Relaxed surfaces of ZnCo2F6 (P42/mnm)

Miller indices refer to the conventional cell with roughly a = 4.7 Å, c = 9.5 Å. A slab's termination, or an adsorbate's site, needn't be the most stable one. Unless it was free, the lattice is the bulk crystal's, which may come from another functional.

A (110) slab (16 Co, 48 F and 8 Zn atoms), relaxed in r2SCAN:
72
Lattice="6.6107 0 0 0 9.5129 0 0 0 26.5301" pbc="T T F"
F 0 0 7.008
F 0 3.165 6.978
F 0 6.348 6.978
Co 0 1.588 8.145
Zn 0 4.757 8.07
Co 0 7.925 8.145
F 2.077 1.573 8.233
F 4.534 1.573 8.233
F 2.085 4.757 8.21
F 4.525 4.757 8.21
F 2.077 7.94 8.233
F 4.534 7.94 8.233
Co 3.305 3.166 8.409
Co 3.305 6.347 8.409
Zn 3.305 0 8.47
F 0 0 9.54
F 0 3.193 9.528
F 0 6.32 9.528
F 3.305 0 10.423
F 3.305 3.176 10.383
F 3.305 6.337 10.383
Zn 0 0 11.512
Co 0 3.174 11.509
Co 0 6.339 11.509
F 1.306 1.584 11.583
F 5.305 1.584 11.583
F 1.304 4.756 11.588
F 5.306 4.756 11.588
F 1.306 7.929 11.583
F 5.305 7.929 11.583
Co 3.305 1.593 11.721
Zn 3.305 4.756 11.711
Co 3.305 7.92 11.721
F 3.305 0 12.991
F 3.305 3.181 12.99
F 3.305 6.332 12.99
F 0 0 13.539
F 0 3.181 13.541
F 0 6.332 13.541
Co 0 1.593 14.809
Zn 0 4.756 14.819
Co 0 7.92 14.809
F 1.999 1.584 14.947
F 4.611 1.584 14.947
F 2.001 4.756 14.942
F 4.61 4.756 14.942
F 1.999 7.929 14.947
F 4.611 7.929 14.947
Zn 3.305 0 15.018
Co 3.305 3.174 15.021
Co 3.305 6.339 15.021
F 0 0 16.107
F 0 3.176 16.147
F 0 6.337 16.147
F 3.305 0 16.99
F 3.305 3.193 17.002
F 3.305 6.32 17.002
Zn 0 0 18.06
Co 0 3.166 18.121
Co 0 6.347 18.121
F 1.229 1.573 18.298
F 5.382 1.573 18.298
F 1.22 4.757 18.32
F 5.391 4.757 18.32
F 1.229 7.94 18.298
F 5.382 7.94 18.298
Co 3.305 1.588 18.385
Co 3.305 7.925 18.385
Zn 3.305 4.757 18.46
F 3.305 0 19.522
F 3.305 3.165 19.552
F 3.305 6.348 19.552

A (100) slab (12 Co, 36 F and 6 Zn atoms), relaxed in r2SCAN:
54
Lattice="4.6744 0 0 0 9.5129 0 0 0 27.5404" pbc="T T F"
F 0.672 1.579 6.923
F 0.656 4.756 6.929
F 0.672 7.933 6.923
Zn 0.122 0 7.895
Co 0.067 3.164 7.887
Co 0.068 6.348 7.887
F 3.703 1.577 8.767
F 3.704 4.757 8.774
F 3.703 7.936 8.767
F 1.434 0 9.383
F 1.411 3.175 9.38
F 1.411 6.338 9.379
Co 2.38 1.59 10.265
Zn 2.368 4.757 10.263
Co 2.38 7.923 10.265
F 3.315 0 11.156
F 3.312 3.179 11.161
F 3.312 6.334 11.161
F 0.975 1.58 11.702
F 0.972 4.757 11.709
F 0.975 7.933 11.702
Zn 0.041 0 12.601
Co 0.04 3.17 12.601
Co 0.04 6.343 12.601
F 3.782 1.58 13.502
F 3.784 4.757 13.5
F 3.782 7.933 13.502
F 1.447 0 14.04
F 1.445 3.176 14.038
F 1.445 6.337 14.038
Co 2.377 1.587 14.939
Zn 2.378 4.757 14.939
Co 2.377 7.926 14.939
F 3.309 0 15.832
F 3.312 3.177 15.839
F 3.312 6.336 15.839
F 0.975 1.578 16.38
F 0.977 4.757 16.385
F 0.975 7.935 16.38
Zn 0.031 0 17.278
Co 0.043 3.166 17.275
Co 0.043 6.347 17.275
F 3.748 1.581 18.161
F 3.771 4.757 18.158
F 3.748 7.932 18.161
F 1.367 0 18.767
F 1.366 3.18 18.773
F 1.366 6.333 18.774
Zn 2.46 4.756 19.645
Co 2.405 1.592 19.653
Co 2.405 7.921 19.653
F 2.994 0 20.612
F 3.009 3.177 20.618
F 3.009 6.336 20.618

A (103) slab (16 Co, 48 F and 8 Zn atoms), relaxed in r2SCAN:
72
Lattice="4.6744 0 0 0 16.9455 0 0 0 23.4961" pbc="T T F"
F 3.725 0.128 7.086
F 3.267 2.944 7.082
F 3.708 5.775 7.087
F 3.287 8.601 7.086
F 3.745 11.417 7.082
F 3.304 14.248 7.087
Co 4.546 1.698 7.854
Zn 2.478 4.507 7.889
Co 4.54 7.337 7.858
Co 2.466 10.171 7.854
Zn 4.534 12.979 7.889
Co 2.472 15.809 7.858
F 1.426 0.575 8.541
F 0.904 3.404 8.539
F 1.411 6.216 8.539
F 0.911 9.048 8.541
F 1.433 11.877 8.539
F 0.927 14.688 8.539
F 3.793 1.893 9.723
F 3.229 4.707 9.738
F 3.781 7.542 9.729
F 3.219 10.366 9.723
F 3.783 13.18 9.738
F 3.23 16.015 9.729
Zn 2.298 0.741 10.414
Co 0.043 3.565 10.435
Co 2.296 6.393 10.427
Zn 0.039 9.213 10.414
Co 2.295 12.038 10.435
Co 0.041 14.866 10.427
F 1.479 2.416 11.2
F 0.875 5.244 11.219
F 1.467 8.069 11.215
F 0.859 10.889 11.2
F 1.462 13.717 11.219
F 0.87 16.542 11.215
F 3.213 0.832 12.277
F 3.816 3.66 12.296
F 3.207 6.48 12.281
F 3.799 9.305 12.277
F 3.196 12.133 12.296
F 3.804 14.953 12.281
Co 2.38 2.512 13.061
Zn 4.635 5.336 13.082
Co 2.379 8.156 13.069
Co 4.632 10.984 13.061
Zn 2.377 13.808 13.082
Co 4.633 16.629 13.069
F 0.891 1.369 13.758
F 1.456 4.183 13.773
F 0.893 7.007 13.767
F 1.446 9.842 13.758
F 0.881 12.656 13.773
F 1.444 15.48 13.767
F 3.241 2.672 14.957
F 3.763 5.501 14.955
F 3.264 8.333 14.958
F 3.771 11.145 14.957
F 3.249 13.974 14.955
F 3.748 16.806 14.958
Zn 0.141 1.57 15.607
Co 2.209 4.379 15.642
Co 0.135 7.213 15.638
Zn 2.196 10.042 15.607
Co 0.129 12.851 15.642
Co 2.202 15.685 15.638
F 1.37 0.302 16.409
F 0.93 3.132 16.414
F 1.387 5.948 16.411
F 0.967 8.774 16.409
F 1.407 11.605 16.414
F 0.95 14.421 16.411

A (101) slab (12 Co, 36 F and 6 Zn atoms), relaxed in r2SCAN with the first 18 atoms held:
54
Lattice="4.6744 0 0 0 10.5993 0 0 0 25.4555" pbc="T T F"
F 0.915 2.611 11.205
F 1.423 7.91 11.205
Co 0 0.784 11.326
Co 2.337 6.083 11.326
F 3.254 4.252 11.448
F 3.757 9.551 11.448
F 1.42 0.163 12.604
F 0.917 5.463 12.604
Co 0 3.631 12.726
Co 2.337 8.931 12.726
F 3.76 1.804 12.847
F 3.252 7.104 12.847
F 1.42 2.999 13.997
F 0.917 8.299 13.997
Zn 2.337 1.177 14.124
Zn 0 6.476 14.124
F 3.757 4.654 14.25
F 3.254 9.954 14.25
F 0.695 4.555 6.988
F 1.642 9.854 6.988
F 3.626 1.304 7.113
F 3.385 6.604 7.113
Co 4.579 2.885 7.377
Co 2.432 8.185 7.377
Co 2.401 0.44 8.435
F 1.378 2.201 8.446
Co 4.61 5.74 8.435
F 0.959 7.501 8.446
F 3.53 4.005 8.633
F 3.481 9.304 8.633
F 1.304 5.068 9.83
F 1.034 10.368 9.83
F 3.319 1.476 9.996
Zn 2.28 3.264 9.956
F 3.693 6.776 9.996
Zn 0.057 8.563 9.956
F 0.973 0.494 15.462
Co 2.386 3.997 15.494
F 1.364 5.794 15.462
Co 4.625 9.297 15.494
F 3.353 2.179 15.628
F 3.659 7.479 15.628
F 1.101 3.257 16.781
F 1.236 8.557 16.781
Co 0.056 1.517 17.023
F 3.293 5.049 17.005
Co 2.281 6.816 17.023
F 3.719 10.349 17.005
Zn 0.094 4.366 18.095
Zn 2.243 9.666 18.095
F 1.284 0.615 18.363
F 1.054 5.915 18.363
F 4.019 2.708 18.513
F 2.993 8.007 18.513
